Relaxed crystal structures

Fe3Co4In (Im-3m), relaxed in r2SCAN:
{"group": "Im-3m", "cell": {"a": 5.823}, "sites": [["In", "2a", 0, 0, 0], ["Fe", "6b", 0, 0.5, 0.5], ["Co", "8c", 0.25, 0.25, 0.25]]}

Fe3Co4In (Im-3m), relaxed in PBEsol:
{"group": "Im-3m", "cell": {"a": 5.759}, "sites": [["In", "2a", 0, 0, 0], ["Fe", "6b", 0, 0.5, 0.5], ["Co", "8c", 0.25, 0.25, 0.25]]}

Fe2CoCu (Fm-3m), relaxed in r2SCAN:
{"group": "Fm-3m", "cell": {"a": 5.72}, "sites": [["Co", "4a", 0, 0, 0], ["Cu", "4b", 0.5, 0.5, 0.5], ["Fe", "8c", 0.25, 0.25, 0.25]]}

HfFe3Co4 (Im-3m), relaxed in r2SCAN:
{"group": "Im-3m", "cell": {"a": 5.847}, "sites": [["Hf", "2a", 0, 0, 0], ["Fe", "6b", 0, 0.5, 0.5], ["Co", "8c", 0.25, 0.25, 0.25]]}

Fe2Co3Sn (P-3m1), relaxed in r2SCAN:
{"group": "P-3m1", "cell": {"a": 4.135, "c": 5.157}, "sites": [["Sn", "1a", 0, 0, 0], ["Co", "1b", 0, 0, 0.5], ["Fe", "2d", "1/3", "2/3", 0.3372], ["Co", "2d", "1/3", "2/3", 0.8075]]}

Fe2Co3Sb (P-3m1), relaxed in r2SCAN:
{"group": "P-3m1", "cell": {"a": 4.157, "c": 5.151}, "sites": [["Sb", "1a", 0, 0, 0], ["Co", "1b", 0, 0, 0.5], ["Fe", "2d", "1/3", "2/3", 0.3423], ["Co", "2d", "1/3", "2/3", 0.8141]]}

Fe2Co3In (P-3m1), relaxed in r2SCAN:
{"group": "P-3m1", "cell": {"a": 4.108, "c": 5.162}, "sites": [["In", "1a", 0, 0, 0], ["Co", "1b", 0, 0, 0.5], ["Fe", "2d", "1/3", "2/3", 0.3354], ["Co", "2d", "1/3", "2/3", 0.801]]}

Fe2Co3Sn (P4/nmm), relaxed in r2SCAN:
{"group": "P4/nmm", "origin": 1, "cell": {"a": 4.14, "c": 8.888}, "sites": [["Fe", "2c", 0, 0.5, 1], ["Fe", "2c", 0, 0.5, 0.6724], ["Sn", "2c", 0, 0.5, 0.3297], ["Co", "4f", 0, 0, 0.1535], ["Co", "2b", 0, 0, 0.5]]}

Fe2Co3Sn (C2/m), relaxed in r2SCAN:
{"group": "C2/m", "cell": {"a": 8.774, "b": 4.166, "c": 5.097, "beta": 124.52}, "sites": [["Fe", "4i", 0.322, 0, 0.1408], ["Co", "2a", 0, 0, 0], ["Co", "4i", 0.3456, 0, 0.6724], ["Sn", "2c", 0, 0, 0.5]]}
